Relaxed crystal structures

HgRuBr2F4 (C2/m), relaxed in r2SCAN+rVV10:
{"group": "C2/m", "cell": {"a": 8.998, "b": 7.194, "c": 4.931, "beta": 117.8}, "sites": [["Hg", "2a", 0, 0, 0], ["Ru", "2d", 0, 0.5, 0.5], ["Br", "4i", 0.2342, 0, 0.5354], ["F", "8j", 0.083, 0.3087, 0.8036]]}

AgRuF6 (P42/mcm), relaxed in r2SCAN+rVV10:
{"group": "P4_2/mcm", "cell": {"a": 4.875, "c": 9.031}, "sites": [["Ru", "2a", 0, 0, 0], ["Ag", "2d", 0.5, 0.5, 0.25], ["F", "4i", 0.2724, 0.2724, 0], ["F", "8o", 0.1942, 0.1942, 0.3551]]}

RuI2F4 (P-1), relaxed in r2SCAN+rVV10:
{"group": "P-1", "cell": {"a": 6.182, "b": 5.091, "c": 5.074, "alpha": 79.26, "beta": 114.53, "gamma": 80.44}, "sites": [["Ru", "1a", 0, 0, 0], ["I", "2i", 0.3255, 0.2455, 0.915], ["F", "2i", 0.2613, 0.7604, 0.3635], ["F", "2i", 0.9512, 0.2615, 0.2183]]}

RuI2F4 (C2/m), relaxed in r2SCAN+rVV10:
{"group": "C2/m", "cell": {"a": 5.876, "b": 7.59, "c": 6.205, "beta": 103.44}, "sites": [["Ru", "2a", 0, 0, 0], ["I", "4i", 0.2081, 0, 0.6589], ["F", "4g", 0, 0.2459, 0], ["F", "4i", 0.2964, 0, 0.219]]}

RuIF5 (P-1), relaxed in r2SCAN+rVV10:
{"group": "P-1", "cell": {"a": 9.843, "b": 5.101, "c": 4.977, "alpha": 78.55, "beta": 89.57, "gamma": 76.57}, "sites": [["Ru", "2i", 0.7095, 0.9497, 0.2658], ["I", "2i", 0.8982, 0.2318, -0.0083], ["F", "2i", 0.8674, 0.7091, 0.4605], ["F", "2i", 0.5709, 0.2039, 0.0464], ["F", "2i", 0.6982, 0.1798, 0.5111], ["F", "2i", 0.7357, 0.7242, 0.0006], ["F", "2i", 0.5927, 0.7546, 0.4552]]}

LiRuBrF5 (P4/n), relaxed in r2SCAN+rVV10:
{"group": "P4/n", "origin": 2, "cell": {"a": 5.187, "c": 9.396}, "sites": [["Ru", "2c", 0.25, 0.25, 0.2319], ["Li", "2c", 0.25, 0.25, 0.8325], ["Br", "2c", 0.25, 0.25, 0.4823], ["F", "2c", 0.25, 0.25, 0.0281], ["F", "8g", 0.5564, 0.4427, 0.2248]]}

LiRuIF5 (P-1), relaxed in r2SCAN+rVV10:
{"group": "P-1", "cell": {"a": 4.892, "b": 5.267, "c": 9.977, "alpha": 93.04, "beta": 100.13, "gamma": 90.12}, "sites": [["Li", "2i", 0.2104, 0.2623, 0.3511], ["Ru", "2i", 0.3337, 0.2382, 0.7054], ["I", "2i", 0.2446, 0.2425, 0.9503], ["F", "2i", 0.0169, 0.4324, 0.6465], ["F", "2i", 0.1272, 0.9362, 0.6504], ["F", "2i", 0.344, 0.9614, 0.2494], ["F", "2i", 0.4147, 0.2471, 0.5242], ["F", "2i", 0.4467, 0.4614, 0.2516]]}

NaRuIF5 (P-1), relaxed in r2SCAN+rVV10:
{"group": "P-1", "cell": {"a": 4.878, "b": 5.495, "c": 10.167, "alpha": 93.24, "beta": 104.5, "gamma": 93.78}, "sites": [["Na", "2i", 0.1916, 0.3406, 0.8847], ["Ru", "2i", 0.442, 0.2069, 0.2197], ["I", "2i", 0.2984, 0.1854, 0.4441], ["F", "2i", 0.5647, 0.2493, 0.0547], ["F", "2i", 0.7557, 0.434, 0.304], ["F", "2i", 1.1399, -0.0154, 0.1294], ["F", "2i", 0.2163, 0.4728, 0.1574], ["F", "2i", 0.6762, 0.9415, 0.2633]]}

NaRuBrF5 (P-1), relaxed in r2SCAN+rVV10:
{"group": "P-1", "cell": {"a": 4.941, "b": 5.434, "c": 9.979, "alpha": 93.59, "beta": 101.17, "gamma": 94.54}, "sites": [["Na", "2i", 0.1961, 0.3194, 0.8815], ["Ru", "2i", 0.4208, 0.2258, 0.2246], ["Br", "2i", 0.2688, 0.2123, 0.4325], ["F", "2i", 0.5528, 0.2605, 0.0554], ["F", "2i", 0.7124, 0.4675, 0.3002], ["F", "2i", 1.138, -0.0086, 0.1311], ["F", "2i", 0.1932, 0.4771, 0.1614], ["F", "2i", 0.6537, 0.9726, 0.2635]]}

RbRuIF5 (P21/m), relaxed in r2SCAN+rVV10:
{"group": "P2_1/m", "cell": {"a": 4.87, "b": 6.157, "c": 9.796, "beta": 104.01}, "sites": [["Rb", "2e", 0.2332, 0.25, 0.0967], ["Ru", "2e", 0.3679, 0.25, 0.7401], ["I", "2e", 0.9905, 0.25, 0.5042], ["F", "2e", 0.6585, 0.25, 0.9154], ["F", "4f", 0.1816, 0.0315, 0.8227], ["F", "4f", 0.4307, 0.5288, 0.3278]]}

RbRuBrF5 (P21/m), relaxed in r2SCAN+rVV10:
{"group": "P2_1/m", "cell": {"a": 4.842, "b": 6.269, "c": 9.349, "beta": 104.02}, "sites": [["Rb", "2e", 0.2317, 0.25, 0.1064], ["Ru", "2e", 0.3635, 0.25, 0.7301], ["Br", "2e", 1.0067, 0.25, 0.5095], ["F", "2e", 0.6576, 0.25, 0.9122], ["F", "4f", 0.1833, 0.036, 0.8198], ["F", "4f", 0.4354, 0.5342, 0.3389]]}

RbRuBrF5 (P21/m), relaxed in r2SCAN:
{"group": "P2_1/m", "cell": {"a": 4.991, "b": 6.108, "c": 11.106, "beta": 111.29}, "sites": [["Rb", "2e", 0.2576, 0.25, 0.0936], ["Ru", "2e", 0.2796, 0.25, 0.7562], ["Br", "2e", -0.1245, 0.25, 0.5644], ["F", "2e", 0.6165, 0.25, 0.9155], ["F", "4f", 0.1323, 0.0322, 0.8375], ["F", "4f", 0.5414, 0.5296, 0.3042]]}

TlRuBrF5 (P21/m), relaxed in r2SCAN+rVV10:
{"group": "P2_1/m", "cell": {"a": 4.852, "b": 6.174, "c": 9.351, "beta": 104.23}, "sites": [["Tl", "2e", 0.219, 0.25, 0.1079], ["Ru", "2e", 0.3655, 0.25, 0.7299], ["Br", "2e", 0.0102, 0.25, 0.5076], ["F", "2e", 0.6574, 0.25, 0.9128], ["F", "4f", 0.1829, 0.0324, 0.8175], ["F", "4f", 0.4313, 0.5304, 0.338]]}

CsRuBrF5 (P21/m), relaxed in r2SCAN+rVV10:
{"group": "P2_1/m", "cell": {"a": 4.941, "b": 6.68, "c": 9.392, "beta": 104.56}, "sites": [["Cs", "2e", 0.2353, 0.25, 0.1154], ["Ru", "2e", 0.3629, 0.25, 0.7209], ["Br", "2e", 0.007, 0.25, 0.5013], ["F", "2e", 0.6524, 0.25, 0.9035], ["F", "4f", 0.188, 0.0482, 0.8094], ["F", "4f", 0.4388, 0.5498, 0.3478]]}

RbRuBrF5 (P21/m), relaxed in r2SCAN+rVV10:
{"group": "P2_1/m", "cell": {"a": 4.846, "b": 5.944, "c": 10.947, "beta": 111.06}, "sites": [["Rb", "2e", 0.2627, 0.25, 0.0893], ["Ru", "2e", 0.2859, 0.25, 0.7512], ["Br", "2e", 0.8755, 0.25, 0.5566], ["F", "2e", 0.6299, 0.25, 0.914], ["F", "4f", 0.1345, 0.0255, 0.8334], ["F", "4f", 0.5279, 0.5236, 0.3092]]}

RbRuBrF5 (Amm2), relaxed in r2SCAN+rVV10:
{"group": "Amm2", "cell": {"a": 5.427, "b": 6.431, "c": 9.034}, "sites": [["Rb", "2a", 0, 0, 0], ["Ru", "2b", 0.5, 0, 0.3129], ["Br", "2b", 0.5, 0, 0.5726], ["F", "2b", 0.5, 0, 0.0996], ["F", "8f", 0.2539, 0.2054, 0.3048]]}

RbRuBrF5 (P-1), relaxed in r2SCAN+rVV10:
{"group": "P-1", "cell": {"a": 5.623, "b": 4.951, "c": 10.974, "alpha": 92.67, "beta": 82.24, "gamma": 104.4}, "sites": [["Rb", "1e", 0.5, 0.5, 0], ["Rb", "1h", 0.5, 0.5, 0.5], ["Ru", "2i", 0.8626, -0.0436, 0.2225], ["Br", "2i", 0.1273, 0.8397, 0.3549], ["F", "2i", 0.639, 0.0463, 0.1255], ["F", "2i", 0.7017, 0.108, 0.362], ["F", "2i", 0.0054, 0.7932, 0.0848], ["F", "2i", 0.0849, 0.2977, 0.1861], ["F", "2i", 0.6292, 0.6117, 0.252]]}
